Relaxed surfaces of H6La6Ge10Sc4BaMg6Ca3 (P4mm)

Miller indices refer to the conventional cell with roughly a = 4.4 Å, c = 40.3 Å. A slab's termination, or an adsorbate's site, needn't be the most stable one. Unless it was free, the lattice is the bulk crystal's, which may come from another functional.

A (001) slab (1 Ba, 3 Ca, 10 Ge, 6 H, 6 La, 6 Mg and 4 Sc atoms), relaxed in r2SCAN with the first 28 atoms held:
36
Lattice="4.3587 0 0 0 4.3587 0 0 0 54.3786" pbc="T T F"
Ge 2.179 2.179 12.108
La 0 0 13.348
H 2.179 0 14.498
H 0 2.179 14.498
La 2.179 2.179 15.689
Ge 0 0 16.866
Sc 2.179 0 18.721
Sc 0 2.179 18.721
Ge 0 0 20.562
La 2.179 2.179 21.8
H 2.179 0 22.973
H 0 2.179 22.973
La 0 0 24.163
Ge 2.179 2.179 25.371
Sc 2.179 0 27.247
Sc 0 2.179 27.247
Ge 2.179 2.179 29.04
La 0 0 30.323
H 2.179 0 31.552
H 0 2.179 31.552
Ba 2.179 2.179 33.097
Ge 0 0 34.827
Mg 2.179 0 36.299
Mg 0 2.179 36.299
Ge 2.179 2.179 38.248
La 0 0 38.939
Ca 2.179 2.179 41.391
Ge 0 0 42.155
Ca 2.179 2.179 7.934
Ge 0 0 8.653
Mg 2.179 0 10.422
Mg 0 2.179 10.422
Mg 2.179 0 43.905
Mg 0 2.179 43.905
Ge 2.179 2.179 45.652
Ca 0 0 46.396

A (113) slab (4 Ba, 12 Ca, 40 Ge, 24 H, 24 La, 24 Mg and 16 Sc atoms), relaxed in r2SCAN with the first 60 atoms held:
144
Lattice="6.1641 0 0 3.0821 41.881 0 0 0 29.1226" pbc="T T F"
Ge 6.164 10.034 12.184
H 4.623 31.067 12.205
H 7.705 31.067 12.205
Ca 6.164 24.292 12.251
La 3.082 38.529 12.314
Ge 3.082 25.05 12.423
Mg 1.541 19.238 12.687
Mg 4.623 19.238 12.687
La 6.164 40.835 12.835
Ge 3.082 13.372 12.939
H 1.541 6.5 12.964
H 4.623 6.5 12.964
Ge 6.164 0.131 13.102
La 6.164 14.045 13.091
Sc 4.623 35.187 13.137
Sc 7.705 35.187 13.137
Ge 6.164 28.396 13.18
La 3.082 29.606 13.454
Ca 3.082 16.436 13.633
Ge 6.164 17.182 13.801
Ge 6.164 3.71 13.912
Mg 1.541 11.13 14.012
Mg 4.623 11.13 14.012
La 6.164 31.889 13.971
H 4.623 39.333 14.076
H 7.705 39.333 14.076
La 3.082 4.961 14.195
Ge 3.082 33.036 14.23
Mg 4.623 26.412 14.311
Mg 7.705 26.412 14.311
Ge 3.082 20.548 14.564
Ba 6.164 7.667 14.808
Ca 6.164 21.399 14.756
Sc 1.541 1.621 15.019
Sc 4.623 1.621 15.019
Ge 3.082 36.642 15.046
Ge 3.082 9.354 15.19
H 4.623 30.387 15.211
H 7.705 30.387 15.211
Ca 3.082 23.612 15.257
La 6.164 37.849 15.32
Ge 6.164 24.37 15.429
Mg 1.541 18.557 15.693
Mg 4.623 18.557 15.693
La 3.082 40.154 15.841
Ge 6.164 12.691 15.945
H 1.541 5.82 15.97
H 4.623 5.82 15.97
La 3.082 13.365 16.097
Sc 4.623 34.506 16.143
Sc 7.705 34.506 16.143
Ge 6.164 41.332 16.108
Ge 3.082 27.716 16.186
La 6.164 28.926 16.46
Ca 6.164 15.756 16.639
Ge 3.082 16.501 16.807
Ge 3.082 3.029 16.918
Mg 1.541 10.449 17.018
Mg 4.623 10.449 17.018
La 3.082 31.208 16.977
Ge 6.164 5.11 8.116
H 4.537 40.514 8.375
H 7.791 40.514 8.375
La 3.082 6.383 8.604
Ge 3.082 21.999 8.662
Ca 6.164 22.77 8.73
Ba 6.164 9.112 8.802
Sc 1.529 3.134 9.085
Sc 4.635 3.134 9.085
Ge 3.082 10.473 9.069
Ca 3.082 24.985 9.168
Ge 3.082 37.772 9.242
La 6.164 39.298 9.338
Ge 6.164 25.654 9.494
Mg 1.637 19.982 9.6
Mg 4.527 19.982 9.601
La 3.082 41.389 9.843
Ge 3.082 0.893 10.013
La 3.082 14.654 9.994
H 1.489 7.268 10.085
H 4.675 7.268 10.085
Ge 6.164 14.088 10.076
Sc 4.614 35.888 10.215
Sc 7.715 35.888 10.215
Ge 3.082 29.324 10.288
La 6.164 30.128 10.611
Ca 6.164 17.032 10.683
Ge 3.082 17.821 10.702
Mg 1.526 11.794 10.825
Mg 4.638 11.794 10.825
Ge 3.082 4.463 10.936
La 3.082 32.447 11.137
Ge 6.164 33.617 11.106
H 4.651 39.999 11.103
H 7.677 39.999 11.103
Mg 4.614 27.127 11.172
Mg 7.715 27.127 11.172
La 6.164 5.704 11.304
Ge 6.164 21.168 11.541
Ca 3.082 22.095 11.751
Ba 3.082 8.408 11.892
Sc 1.538 2.269 11.999
Sc 4.626 2.269 11.999
Ge 6.164 37.313 12.029
H 4.656 38.689 17.01
H 7.672 38.689 17.01
La 6.164 4.348 17.115
Mg 4.62 25.76 17.345
Mg 7.708 25.76 17.345
Ge 6.164 32.407 17.267
Ge 6.164 19.869 17.626
Ca 3.082 20.708 17.721
Sc 1.554 0.84 17.991
Sc 4.61 0.84 17.991
Ba 3.082 6.685 18.053
La 3.082 37.241 18.066
Ca 6.164 22.899 18.175
H 4.683 29.737 18.2
H 7.645 29.737 18.2
Ge 6.164 36.117 18.169
Ge 6.164 8.683 18.466
Ge 3.082 23.663 18.535
La 6.164 39.573 18.626
H 1.312 5.146 18.707
H 4.852 5.146 18.707
Mg 1.488 17.847 18.832
Mg 4.676 17.847 18.832
Ge 3.082 12.009 19.03
La 6.164 12.846 19.039
Ge 3.082 40.668 18.956
Sc 4.604 33.863 19.071
Sc 7.725 33.863 19.071
Ge 6.164 27.045 19.265
La 3.082 28.425 19.533
Ca 3.082 15.123 19.71
Ge 6.164 15.742 19.695
La 6.164 30.484 19.965
Ge 3.082 31.958 20.038
Mg 1.597 9.958 20.055
Mg 4.567 9.958 20.055
Mg 4.505 25.243 20.299
Mg 7.823 25.243 20.299
H 4.547 29.303 20.974
H 7.781 29.303 20.974

A (001) slab (1 Ba, 3 Ca, 10 Ge, 6 H, 6 La, 6 Mg and 4 Sc atoms), relaxed in r2SCAN with the first 27 atoms held:
36
Lattice="4.3587 0 0 0 4.3587 0 0 0 54.1958" pbc="T T F"
Ge 2.179 2.179 12.116
Ca 0 0 12.988
Ca 2.179 2.179 15.257
Ge 0 0 16.034
Mg 2.179 0 17.779
Mg 0 2.179 17.779
Ge 2.179 2.179 19.465
La 0 0 20.705
H 2.179 0 21.855
H 0 2.179 21.855
La 2.179 2.179 23.046
Ge 0 0 24.222
Sc 2.179 0 26.078
Sc 0 2.179 26.078
Ge 0 0 27.919
La 2.179 2.179 29.157
H 2.179 0 30.33
H 0 2.179 30.33
La 0 0 31.52
Ge 2.179 2.179 32.727
Sc 2.179 0 34.604
Sc 0 2.179 34.604
Ge 2.179 2.179 36.397
La 0 0 37.68
H 2.179 0 38.909
H 0 2.179 38.909
Ba 2.179 2.179 40.454
Ca 2.179 2.179 7.92
Ge 0 0 8.652
Mg 2.179 0 10.415
Mg 0 2.179 10.415
Ge 0 0 42.2
Mg 2.179 0 43.65
Mg 0 2.179 43.65
Ge 2.179 2.179 45.605
La 0 0 46.202
